Relaxed structures from a DFT study of Zn at the Σ11 (332)[1-10] symmetric tilt grain boundary in bcc Mo

They can include metastable forms and reference structures, such as a clean host or a free molecule. Learned potentials proposed many of the starting structures, and made any amorphous part.

A periodic cell (Mo151Zn), relaxed in r2SCAN with the first 24 atoms held:
152
Lattice="8.9117 5.225 0 -8.9117 5.225 0 0 0 25.9668" pbc="T T T"
Mo 0 1.098 0.653
Mo -4.456 6.323 0.653
Mo 0 6.323 0.653
Mo 4.456 6.323 0.653
Mo -6.684 4.911 0.96
Mo -2.228 4.911 0.96
Mo 2.228 4.911 0.96
Mo 6.684 4.911 0.96
Mo -4.456 3.46 1.868
Mo 0 3.46 1.868
Mo 4.456 3.46 1.868
Mo 0 8.685 1.868
Mo 0 0.848 24.099
Mo -4.456 6.073 24.099
Mo 0 6.073 24.099
Mo 4.456 6.073 24.099
Mo -2.228 2.299 25.007
Mo 2.228 2.299 25.007
Mo -2.228 7.524 25.007
Mo 2.228 7.524 25.007
Mo -4.456 3.711 25.314
Mo 0 3.711 25.314
Mo 4.456 3.711 25.314
Mo 0 8.936 25.314
Mo -2.229 2.026 2.457
Mo 2.227 2.026 2.452
Mo -2.228 7.25 2.453
Mo 2.227 7.251 2.457
Mo 0.001 0.583 3.153
Mo -4.456 5.806 3.151
Mo 0 5.807 3.153
Mo 4.456 5.807 3.15
Mo -6.684 4.396 3.787
Mo -2.227 4.397 3.789
Mo 2.227 4.396 3.787
Mo 6.685 4.396 3.788
Mo -4.456 2.962 4.497
Mo 0.001 2.962 4.494
Mo 4.455 2.962 4.489
Mo -0.001 8.188 4.495
Mo -2.226 1.538 5.146
Mo -2.228 6.763 5.149
Mo 2.231 6.763 5.146
Mo 2.233 1.539 5.151
Mo 0.002 0.107 5.826
Mo -4.455 5.33 5.824
Mo 0.002 5.333 5.827
Mo 4.457 5.328 5.825
Mo -2.224 3.905 6.495
Mo 2.228 3.902 6.497
Mo -2.224 9.128 6.498
Mo 2.229 9.129 6.495
Mo 0.006 2.475 7.168
Mo -4.451 7.704 7.168
Mo 0.001 7.7 7.167
Mo 4.461 7.7 7.169
Mo 6.685 6.269 7.848
Mo -6.68 6.268 7.854
Mo -2.227 6.27 7.853
Mo 2.233 6.27 7.851
Mo -4.453 4.85 8.486
Mo -0.006 4.847 8.502
Mo 4.46 4.836 8.497
Mo 0.016 10.071 8.503
Mo -2.223 3.412 9.196
Mo 2.233 3.413 9.209
Mo -2.222 8.638 9.208
Mo 2.231 8.636 9.196
Mo 0.004 1.995 9.835
Mo -4.452 7.218 9.818
Mo 0.004 7.22 9.835
Mo 4.462 7.21 9.832
Mo 2.234 5.772 10.533
Mo 6.688 5.771 10.531
Mo -6.634 5.811 10.595
Mo -2.265 5.809 10.593
Mo -4.453 4.316 11.089
Mo -0.004 4.347 11.095
Mo 4.463 4.329 11.116
Mo 0.016 9.571 11.095
Mo -2.229 2.922 12.045
Mo 2.24 8.147 12.039
Mo 2.158 2.88 12.13
Mo -2.147 8.108 12.132
Mo -0.02 1.501 12.326
Zn -4.45 6.67 12.332
Mo 0.026 6.726 12.326
Mo 4.46 6.729 12.33
Mo 4.454 4.115 13.613
Mo -4.454 4.161 13.612
Mo -0.008 4.166 13.619
Mo 0.011 9.392 13.619
Mo -6.655 5.591 13.933
Mo -2.251 5.591 13.939
Mo 2.239 5.565 13.981
Mo 6.675 5.565 13.979
Mo 0.005 1.799 14.834
Mo -4.454 7.006 14.846
Mo -0.004 7.025 14.831
Mo 4.459 7.011 14.835
Mo -2.229 3.217 15.429
Mo 2.23 3.209 15.427
Mo -2.229 8.436 15.425
Mo 2.232 8.443 15.428
Mo -4.455 4.667 16.129
Mo -0.005 4.662 16.123
Mo 4.457 4.652 16.121
Mo 0.008 9.887 16.121
Mo -6.683 6.066 16.763
Mo -2.227 6.066 16.762
Mo 2.229 6.066 16.759
Mo 6.683 6.065 16.761
Mo 0.003 2.273 17.468
Mo -4.454 7.508 17.471
Mo -0.001 7.499 17.468
Mo 4.458 7.497 17.464
Mo -2.227 3.694 18.118
Mo 2.227 3.695 18.121
Mo -2.226 8.92 18.12
Mo 2.226 8.919 18.119
Mo -4.455 5.12 18.798
Mo 0.001 5.121 18.798
Mo 4.456 5.12 18.797
Mo 0.002 10.346 18.799
Mo -2.227 1.321 19.468
Mo 2.23 1.321 19.469
Mo -2.23 6.545 19.469
Mo 2.228 6.546 19.469
Mo -4.455 2.745 20.142
Mo -0.001 2.745 20.143
Mo 4.455 2.743 20.145
Mo 0 7.969 20.143
Mo -6.683 4.171 20.821
Mo -2.227 4.172 20.82
Mo 2.228 4.171 20.823
Mo 6.685 4.171 20.822
Mo -0.001 0.368 21.47
Mo -4.457 5.591 21.471
Mo -0.002 5.593 21.47
Mo 4.455 5.592 21.471
Mo -2.228 1.797 22.178
Mo 2.228 1.796 22.179
Mo -2.226 7.022 22.179
Mo 2.228 7.022 22.178
Mo -4.456 3.203 22.816
Mo -0.001 3.204 22.817
Mo 4.455 3.203 22.816
Mo 0 8.428 22.817
Mo -6.685 4.648 23.51
Mo -2.228 4.649 23.51
Mo 2.227 4.649 23.51
Mo 6.683 4.649 23.51

A periodic cell (Mo151Zn), relaxed in r2SCAN with the first 24 atoms held:
152
Lattice="8.9117 5.225 0 -8.9117 5.225 0 0 0 25.9668" pbc="T T T"
Mo 0 1.098 0.653
Mo -4.456 6.323 0.653
Mo 0 6.323 0.653
Mo 4.456 6.323 0.653
Mo -6.684 4.911 0.96
Mo -2.228 4.911 0.96
Mo 2.228 4.911 0.96
Mo 6.684 4.911 0.96
Mo -4.456 3.46 1.868
Mo 0 3.46 1.868
Mo 4.456 3.46 1.868
Mo 0 8.685 1.868
Mo 0 0.848 24.099
Mo -4.456 6.073 24.099
Mo 0 6.073 24.099
Mo 4.456 6.073 24.099
Mo -2.228 2.299 25.007
Mo 2.228 2.299 25.007
Mo -2.228 7.524 25.007
Mo 2.228 7.524 25.007
Mo -4.456 3.711 25.314
Mo 0 3.711 25.314
Mo 4.456 3.711 25.314
Mo 0 8.936 25.314
Mo 2.226 2.007 2.448
Mo -2.229 2.009 2.452
Mo -2.229 7.233 2.45
Mo 2.226 7.233 2.45
Mo -0.001 0.562 3.154
Mo -4.457 5.788 3.156
Mo -0.001 5.788 3.154
Mo 4.455 5.789 3.152
Mo -6.684 4.368 3.789
Mo -2.228 4.368 3.79
Mo 2.23 4.369 3.793
Mo 6.681 4.369 3.792
Mo -4.459 2.927 4.495
Mo -0.002 2.931 4.495
Mo 4.453 2.928 4.494
Mo -0.002 8.156 4.497
Mo 2.224 1.498 5.149
Mo -2.225 6.723 5.15
Mo -2.225 1.496 5.152
Mo 2.225 6.72 5.152
Mo -0.004 0.06 5.824
Mo -4.456 5.283 5.825
Mo 0.003 5.285 5.825
Mo 4.455 5.286 5.823
Mo -2.228 3.855 6.495
Mo 2.227 3.852 6.502
Mo -2.23 9.078 6.503
Mo 2.225 9.081 6.497
Mo 0.011 2.421 7.174
Mo -4.457 7.641 7.151
Mo -0.01 7.647 7.174
Mo 4.455 7.633 7.16
Mo -6.696 6.205 7.849
Mo -2.22 6.206 7.849
Mo 2.223 6.207 7.863
Mo 6.685 6.207 7.863
Mo -4.456 4.763 8.482
Mo 0 4.781 8.496
Mo 4.455 4.777 8.464
Mo -0.003 10.007 8.497
Mo -2.226 3.339 9.193
Mo 2.273 3.362 9.244
Mo -2.273 8.585 9.242
Mo 2.224 8.564 9.193
Mo 0.004 1.917 9.806
Mo -4.459 7.076 9.765
Mo -0.008 7.142 9.808
Mo 4.454 7.126 9.807
Mo -6.681 5.665 10.611
Mo -2.231 5.664 10.613
Mo 2.201 5.675 10.647
Mo 6.711 5.676 10.65
Zn 4.458 4.149 10.99
Mo -4.458 4.216 11.012
Mo -0.007 4.239 11.023
Mo 0.005 9.463 11.022
Mo 0.024 1.484 12.3
Mo 4.459 6.64 12.268
Mo -4.451 6.712 12.268
Mo -0.016 6.708 12.302
Mo -2.228 2.839 12.549
Mo 2.247 2.888 12.518
Mo -2.231 8.111 12.521
Mo 2.244 8.062 12.547
Mo -4.444 4.268 13.535
Mo 4.464 4.266 13.527
Mo 0.007 4.27 13.553
Mo 0.013 9.496 13.552
Mo -6.669 5.702 14.073
Mo -2.225 5.703 14.075
Mo 2.229 5.694 14.065
Mo 6.699 5.694 14.062
Mo 0.014 1.913 14.796
Mo -4.448 7.149 14.78
Mo 0.001 7.138 14.796
Mo 4.463 7.131 14.774
Mo -2.225 3.307 15.425
Mo 2.238 3.311 15.429
Mo -2.222 8.536 15.428
Mo 2.241 8.532 15.423
Mo -4.449 4.74 16.122
Mo 0.006 4.739 16.132
Mo 4.463 4.753 16.12
Mo 0.007 9.965 16.132
Mo -6.676 6.149 16.772
Mo -2.225 6.149 16.771
Mo 2.234 6.15 16.773
Mo 6.689 6.15 16.772
Mo 0.005 2.348 17.464
Mo -4.45 7.574 17.458
Mo 0.007 7.573 17.463
Mo 4.461 7.574 17.459
Mo -2.224 3.762 18.124
Mo 2.236 3.764 18.123
Mo -2.227 8.988 18.123
Mo 2.234 8.987 18.124
Mo -4.451 5.183 18.801
Mo 0.003 5.183 18.802
Mo 4.459 5.182 18.801
Mo 0.004 10.408 18.803
Mo -2.225 1.377 19.476
Mo 2.231 1.378 19.474
Mo -2.226 6.603 19.474
Mo 2.231 6.603 19.477
Mo -4.454 2.792 20.141
Mo 0.002 2.792 20.142
Mo 4.458 2.791 20.142
Mo 0.001 8.017 20.141
Mo -6.682 4.214 20.824
Mo -2.227 4.214 20.823
Mo 2.229 4.214 20.825
Mo 6.686 4.214 20.825
Mo 0.001 0.4 21.474
Mo -4.455 5.625 21.473
Mo -0.001 5.625 21.474
Mo 4.456 5.625 21.473
Mo -2.227 1.826 22.178
Mo 2.229 1.825 22.178
Mo -2.226 7.05 22.178
Mo 2.229 7.051 22.179
Mo -4.456 3.223 22.817
Mo 0 3.223 22.817
Mo 4.456 3.224 22.817
Mo 0.001 8.448 22.817
Mo -6.684 4.665 23.511
Mo -2.228 4.664 23.511
Mo 2.228 4.664 23.51
Mo 6.684 4.663 23.51

A periodic cell (Mo151Zn), relaxed in r2SCAN with the first 24 atoms held:
152
Lattice="8.9117 5.225 0 -8.9117 5.225 0 0 0 25.9668" pbc="T T T"
Mo 0 1.098 0.653
Mo -4.456 6.323 0.653
Mo 0 6.323 0.653
Mo 4.456 6.323 0.653
Mo -6.684 4.911 0.96
Mo -2.228 4.911 0.96
Mo 2.228 4.911 0.96
Mo 6.684 4.911 0.96
Mo -4.456 3.46 1.868
Mo 0 3.46 1.868
Mo 4.456 3.46 1.868
Mo 0 8.685 1.868
Mo 0 0.848 24.099
Mo -4.456 6.073 24.099
Mo 0 6.073 24.099
Mo 4.456 6.073 24.099
Mo -2.228 2.299 25.007
Mo 2.228 2.299 25.007
Mo -2.228 7.524 25.007
Mo 2.228 7.524 25.007
Mo -4.456 3.711 25.314
Mo 0 3.711 25.314
Mo 4.456 3.711 25.314
Mo 0 8.936 25.314
Mo -2.229 2.039 2.454
Mo 2.228 2.04 2.457
Mo -2.229 7.263 2.453
Mo 2.227 7.264 2.458
Mo 0.001 0.597 3.15
Mo -4.457 5.822 3.149
Mo 4.455 5.821 3.148
Mo 0 5.823 3.15
Mo -6.684 4.418 3.785
Mo -2.228 4.418 3.789
Mo 2.226 4.417 3.786
Mo 6.684 4.419 3.785
Mo -4.454 2.989 4.494
Mo -0.002 2.989 4.493
Mo 4.459 2.991 4.495
Mo -0.004 8.215 4.495
Mo -2.227 1.569 5.14
Mo 2.23 1.572 5.143
Mo -2.227 6.795 5.144
Mo 2.231 6.797 5.143
Mo 0.005 0.145 5.823
Mo -4.459 5.37 5.824
Mo 0.004 5.37 5.826
Mo 4.454 5.37 5.822
Mo -6.678 3.946 6.49
Mo 2.226 3.947 6.49
Mo 6.687 3.95 6.497
Mo -2.225 3.952 6.495
Mo -0.003 2.526 7.165
Mo -4.455 7.75 7.161
Mo 0.005 7.749 7.159
Mo 4.466 7.752 7.166
Mo -6.677 6.328 7.85
Mo -2.227 6.325 7.836
Mo 2.227 6.329 7.849
Mo 6.686 6.327 7.836
Mo -4.451 4.908 8.502
Mo 0.003 4.909 8.503
Mo 4.45 4.907 8.485
Mo 0.016 10.133 8.486
Mo -2.222 3.475 9.208
Mo 2.224 3.473 9.193
Mo -2.224 8.717 9.175
Mo 2.241 8.698 9.192
Mo -0.004 2.073 9.834
Mo -4.434 7.301 9.833
Mo -0.014 7.3 9.832
Mo 4.47 7.297 9.833
Mo 6.689 5.832 10.527
Mo -6.665 5.863 10.543
Mo 2.223 5.862 10.542
Mo -2.223 5.873 10.552
Mo 4.44 4.445 11.111
Mo 0.025 9.67 11.111
Mo -4.454 4.451 11.153
Mo 0.01 4.452 11.156
Mo 2.233 8.191 11.948
Mo -2.225 2.984 11.97
Mo 2.229 2.964 11.951
Zn -2.225 8.397 12.084
Mo 0.001 1.566 12.344
Mo 4.466 6.791 12.343
Mo -4.44 6.812 12.376
Mo -0.006 6.814 12.376
Mo -2.224 5.517 13.399
Mo 4.473 4.081 13.623
Mo -0.014 9.304 13.623
Mo -4.459 4.089 13.653
Mo -0.002 4.09 13.654
Mo -6.684 5.496 13.898
Mo 2.23 5.494 13.895
Mo 6.686 5.536 13.938
Mo 0 1.696 14.877
Mo -4.481 6.916 14.906
Mo 0.021 6.916 14.907
Mo 4.456 6.922 14.875
Mo -2.229 3.139 15.407
Mo 2.231 3.151 15.418
Mo -2.228 8.34 15.386
Mo 2.225 8.373 15.42
Mo -4.449 4.589 16.141
Mo -0.009 4.59 16.142
Mo 4.456 4.587 16.131
Mo -0.002 9.812 16.131
Mo -6.695 6.004 16.773
Mo -2.231 6.004 16.753
Mo 2.236 6.004 16.773
Mo 6.683 6 16.766
Mo -0.001 2.214 17.474
Mo -4.455 7.442 17.475
Mo 0 7.441 17.475
Mo 4.457 7.438 17.474
Mo -2.229 3.638 18.12
Mo 2.225 3.641 18.117
Mo -2.229 8.859 18.108
Mo 2.228 8.866 18.117
Mo -4.456 5.072 18.8
Mo -0.001 5.073 18.8
Mo 4.46 5.073 18.799
Mo -0.004 10.297 18.799
Mo -6.687 6.502 19.475
Mo -2.229 6.501 19.472
Mo 2.229 6.502 19.476
Mo 6.684 6.504 19.473
Mo -4.457 2.707 20.147
Mo 0.001 2.707 20.147
Mo 4.455 2.707 20.146
Mo -0.001 7.932 20.146
Mo -6.684 4.14 20.821
Mo -2.228 4.141 20.82
Mo 2.228 4.14 20.82
Mo 6.684 4.136 20.821
Mo -0.002 0.339 21.475
Mo -4.455 5.567 21.473
Mo -0.003 5.566 21.473
Mo 4.456 5.565 21.474
Mo -2.227 1.773 22.178
Mo 2.228 1.774 22.181
Mo -2.227 7.001 22.18
Mo 2.229 7 22.182
Mo -4.457 3.189 22.816
Mo -0.001 3.189 22.815
Mo 4.454 3.188 22.815
Mo -0.001 8.413 22.815
Mo -6.684 4.635 23.514
Mo -2.229 4.634 23.514
Mo 2.228 4.635 23.514
Mo 6.683 4.636 23.516

A periodic cell (Mo151Zn), relaxed in r2SCAN with the first 24 atoms held:
152
Lattice="8.9117 5.225 0 -8.9117 5.225 0 0 0 25.9668" pbc="T T T"
Mo 0 1.098 0.653
Mo -4.456 6.323 0.653
Mo 0 6.323 0.653
Mo 4.456 6.323 0.653
Mo -6.684 4.911 0.96
Mo -2.228 4.911 0.96
Mo 2.228 4.911 0.96
Mo 6.684 4.911 0.96
Mo -4.456 3.46 1.868
Mo 0 3.46 1.868
Mo 4.456 3.46 1.868
Mo 0 8.685 1.868
Mo 0 0.848 24.099
Mo -4.456 6.073 24.099
Mo 0 6.073 24.099
Mo 4.456 6.073 24.099
Mo -2.228 2.299 25.007
Mo 2.228 2.299 25.007
Mo -2.228 7.524 25.007
Mo 2.228 7.524 25.007
Mo -4.456 3.711 25.314
Mo 0 3.711 25.314
Mo 4.456 3.711 25.314
Mo 0 8.936 25.314
Mo -2.228 7.254 2.447
Mo -2.229 2.027 2.459
Mo 2.228 2.026 2.455
Mo 2.226 7.253 2.454
Mo -0.001 0.584 3.151
Mo -4.453 5.811 3.154
Mo -0.003 5.81 3.155
Mo 4.456 5.809 3.151
Mo -6.684 4.398 3.789
Mo -2.228 4.401 3.789
Mo 2.23 4.399 3.788
Mo 6.684 4.396 3.787
Mo -4.459 2.969 4.496
Mo 0.002 2.969 4.497
Mo 4.455 2.966 4.496
Mo 0.001 8.191 4.496
Mo -2.226 1.548 5.147
Mo 2.228 1.542 5.144
Mo -2.225 6.769 5.148
Mo 2.232 6.767 5.144
Mo -0.001 0.116 5.823
Mo -4.455 5.335 5.823
Mo 0.003 5.336 5.823
Mo 4.46 5.342 5.824
Mo -2.227 3.911 6.49
Mo 2.224 3.914 6.505
Mo -2.226 9.139 6.49
Mo 2.236 9.137 6.504
Mo 0.004 2.487 7.171
Mo -4.455 7.712 7.157
Mo 0.007 7.713 7.158
Mo 4.46 7.711 7.17
Mo -6.678 6.277 7.841
Mo -2.226 6.284 7.831
Mo 2.228 6.276 7.843
Mo 6.688 6.275 7.849
Mo -4.421 4.868 8.506
Mo -0.027 4.869 8.505
Mo 4.465 4.859 8.493
Mo 0.002 10.084 8.492
Mo -2.224 3.417 9.223
Mo 2.241 3.42 9.197
Mo -2.222 8.623 9.198
Mo 2.228 8.646 9.197
Mo 0.017 2.011 9.832
Mo -4.449 7.241 9.829
Mo 0.003 7.241 9.83
Mo 4.449 7.235 9.832
Mo -6.675 5.785 10.534
Mo 2.23 5.787 10.533
Mo 6.69 5.801 10.539
Zn -2.222 5.816 10.669
Mo -4.493 4.337 11.106
Mo 0.051 4.336 11.106
Mo 4.461 4.366 11.098
Mo 0.009 9.591 11.098
Mo -2.224 2.947 11.989
Mo 2.245 2.893 12.059
Mo 2.219 8.117 12.063
Mo -2.225 8.211 12.082
Mo 0.001 1.497 12.33
Mo -4.395 6.72 12.305
Mo -0.053 6.72 12.306
Mo 4.463 6.723 12.331
Mo -4.452 4.13 13.624
Mo -0.007 4.131 13.625
Mo 4.445 4.134 13.618
Mo 0.007 9.36 13.618
Mo 6.684 5.549 13.941
Mo -6.675 5.555 13.951
Mo -2.227 5.553 13.957
Mo 2.219 5.556 13.95
Mo 0.002 1.772 14.846
Mo -4.47 7 14.833
Mo 0.011 7 14.833
Mo 4.452 6.998 14.846
Mo -2.229 3.194 15.434
Mo 2.225 3.2 15.432
Mo -2.228 8.426 15.42
Mo 2.23 8.425 15.433
Mo -4.455 4.647 16.124
Mo -0.001 4.646 16.125
Mo 4.455 4.643 16.123
Mo 0.001 9.868 16.124
Mo -6.686 6.053 16.766
Mo -2.229 6.055 16.751
Mo 2.227 6.052 16.765
Mo 6.683 6.053 16.762
Mo 0.001 2.258 17.472
Mo -4.454 7.485 17.467
Mo 0 7.486 17.466
Mo 4.457 7.482 17.472
Mo -2.229 3.683 18.119
Mo 2.227 3.682 18.122
Mo -2.229 8.908 18.12
Mo 2.227 8.907 18.122
Mo -4.454 5.11 18.797
Mo -0.002 5.111 18.797
Mo 4.456 5.11 18.798
Mo 0 10.335 18.798
Mo -2.228 1.311 19.473
Mo 2.228 1.311 19.471
Mo -2.228 6.536 19.47
Mo 2.227 6.536 19.471
Mo -4.457 2.736 20.144
Mo -0.001 2.736 20.144
Mo 4.455 2.735 20.144
Mo -0.002 7.96 20.144
Mo -6.683 4.164 20.821
Mo -2.228 4.165 20.823
Mo 2.228 4.165 20.822
Mo 6.684 4.164 20.821
Mo -0.001 0.361 21.471
Mo -4.457 5.587 21.47
Mo -0.001 5.586 21.47
Mo 4.454 5.586 21.472
Mo -2.227 1.792 22.18
Mo 2.229 1.792 22.18
Mo -2.227 7.018 22.18
Mo 2.228 7.017 22.18
Mo -4.457 3.2 22.817
Mo 0 3.2 22.817
Mo 4.455 3.2 22.816
Mo 0 8.425 22.816
Mo -6.685 4.646 23.511
Mo -2.229 4.646 23.51
Mo 2.227 4.645 23.511
Mo 6.683 4.646 23.511

A periodic cell (Mo151Zn), relaxed in r2SCAN with the first 24 atoms held:
152
Lattice="8.9117 5.225 0 -8.9117 5.225 0 0 0 25.9668" pbc="T T T"
Mo 0 1.098 0.653
Mo -4.456 6.323 0.653
Mo 0 6.323 0.653
Mo 4.456 6.323 0.653
Mo -6.684 4.911 0.96
Mo -2.228 4.911 0.96
Mo 2.228 4.911 0.96
Mo 6.684 4.911 0.96
Mo -4.456 3.46 1.868
Mo 0 3.46 1.868
Mo 4.456 3.46 1.868
Mo 0 8.685 1.868
Mo 0 0.848 24.099
Mo -4.456 6.073 24.099
Mo 0 6.073 24.099
Mo 4.456 6.073 24.099
Mo -2.228 2.299 25.007
Mo 2.228 2.299 25.007
Mo -2.228 7.524 25.007
Mo 2.228 7.524 25.007
Mo -4.456 3.711 25.314
Mo 0 3.711 25.314
Mo 4.456 3.711 25.314
Mo 0 8.936 25.314
Mo 2.227 2.005 2.45
Mo -2.229 2.003 2.452
Mo -2.229 7.233 2.453
Mo 2.228 7.229 2.451
Mo 0.002 0.559 3.156
Mo -4.459 5.786 3.155
Mo 0 5.786 3.156
Mo 4.452 5.785 3.157
Mo -6.682 4.362 3.789
Mo -2.227 4.368 3.792
Mo 2.226 4.362 3.789
Mo 6.684 4.363 3.79
Mo -4.457 2.929 4.494
Mo -0.002 2.929 4.492
Mo 4.453 2.924 4.491
Mo 0 8.148 4.492
Mo -2.228 1.495 5.141
Mo -2.229 6.713 5.146
Mo 2.235 1.491 5.16
Mo 2.221 6.717 5.161
Mo 0.001 0.058 5.812
Mo -4.458 5.281 5.827
Mo 0.001 5.281 5.827
Mo 4.453 5.282 5.812
Mo -2.228 3.838 6.497
Mo 2.231 3.842 6.493
Mo -2.229 9.075 6.482
Mo 2.222 9.066 6.495
Mo -0.001 2.413 7.158
Mo -4.421 7.646 7.175
Mo -0.036 7.647 7.175
Mo 4.459 7.638 7.159
Mo -6.693 6.191 7.849
Mo 2.235 6.189 7.85
Mo 6.683 6.177 7.848
Mo -2.23 6.178 7.873
Mo -4.468 4.766 8.486
Mo 0.013 4.766 8.487
Mo 4.461 4.777 8.485
Mo -0.005 10.003 8.486
Mo -2.228 3.334 9.204
Mo 2.233 3.316 9.199
Mo 2.221 8.543 9.197
Zn -2.228 8.541 9.307
Mo 0.001 1.896 9.786
Mo -4.506 7.082 9.789
Mo 0.049 7.081 9.79
Mo 4.451 7.12 9.785
Mo -2.227 5.657 10.61
Mo 6.682 5.716 10.644
Mo -6.697 5.624 10.656
Mo 2.241 5.625 10.654
Mo -4.461 4.193 11.008
Mo 0.005 4.194 11.008
Mo 4.526 4.2 10.971
Mo -0.071 9.426 10.973
Mo 0.007 1.47 12.283
Mo -4.439 6.701 12.282
Mo -0.008 6.701 12.284
Mo 4.458 6.695 12.282
Mo 2.228 8.085 12.548
Mo -2.219 2.869 12.566
Mo 2.241 2.861 12.551
Mo -2.22 8.097 12.591
Mo -4.448 4.279 13.539
Mo 0.011 4.278 13.54
Mo 4.45 4.278 13.527
Mo 0.024 9.503 13.527
Mo -6.671 5.704 14.078
Mo -2.22 5.703 14.082
Mo 2.233 5.705 14.079
Mo 6.693 5.705 14.071
Mo 0.009 1.915 14.786
Mo -4.45 7.143 14.786
Mo 0.009 7.143 14.787
Mo 4.462 7.14 14.785
Mo -2.22 3.313 15.429
Mo 2.234 3.313 15.43
Mo -2.22 8.542 15.419
Mo 2.237 8.538 15.429
Mo -4.447 4.74 16.13
Mo 0.007 4.741 16.131
Mo 4.463 4.743 16.125
Mo 0.008 9.968 16.125
Mo -6.677 6.151 16.777
Mo -2.222 6.153 16.774
Mo 2.234 6.152 16.777
Mo 6.69 6.153 16.774
Mo 0.006 2.35 17.462
Mo -4.449 7.575 17.46
Mo 0.005 7.576 17.46
Mo 4.461 7.575 17.461
Mo -2.222 3.764 18.129
Mo 2.234 3.764 18.126
Mo -2.223 8.989 18.125
Mo 2.233 8.989 18.126
Mo -4.451 5.184 18.803
Mo 0.004 5.184 18.803
Mo 4.461 5.183 18.802
Mo 0.004 10.408 18.803
Mo -2.225 1.378 19.476
Mo 2.231 1.379 19.476
Mo -2.225 6.605 19.477
Mo 2.231 6.604 19.476
Mo -4.454 2.791 20.143
Mo 0.002 2.791 20.143
Mo 4.458 2.792 20.142
Mo 0.003 8.016 20.142
Mo -6.682 4.214 20.825
Mo -2.226 4.213 20.825
Mo 2.23 4.214 20.825
Mo 6.686 4.214 20.824
Mo 0.001 0.4 21.473
Mo -4.455 5.625 21.474
Mo 0.001 5.625 21.475
Mo 4.456 5.625 21.474
Mo -2.227 1.826 22.179
Mo 2.229 1.826 22.179
Mo -2.227 7.051 22.179
Mo 2.229 7.05 22.179
Mo -4.456 3.222 22.818
Mo 0 3.223 22.818
Mo 4.457 3.223 22.817
Mo 0 8.449 22.818
Mo -6.684 4.664 23.511
Mo -2.228 4.664 23.511
Mo 2.227 4.663 23.512
Mo 6.683 4.664 23.511
